Relaxed structures from a DFT study of the gas-phase ligand exchange SiCl4 + Al(N(CH3)2)3 → SiCl3N(CH3)2 + Al(N(CH3)2)2Cl

They can include metastable forms and fragments. Learned potentials proposed many of the starting structures.

A free molecule (2 C, 3 Cl, 6 H, 1 N and 1 Si atoms, singlet), relaxed in ωB97X-D3(BJ):
13
pbc="F F F"
C 0.397 1.4 -0.38
H 0.737 1.93 0.52
H 1.261 1.271 -1.057
H -0.347 2.037 -0.888
N -0.206 0.121 -0.028
C -0.707 -0.616 -1.181
H -1.174 -1.559 -0.867
H -1.471 -0.016 -1.704
H 0.101 -0.849 -1.899
Si 0.216 -0.67 1.399
Cl -1.151 -2.108 1.835
Cl 0.31 0.654 2.936
Cl 2.036 -1.595 1.312
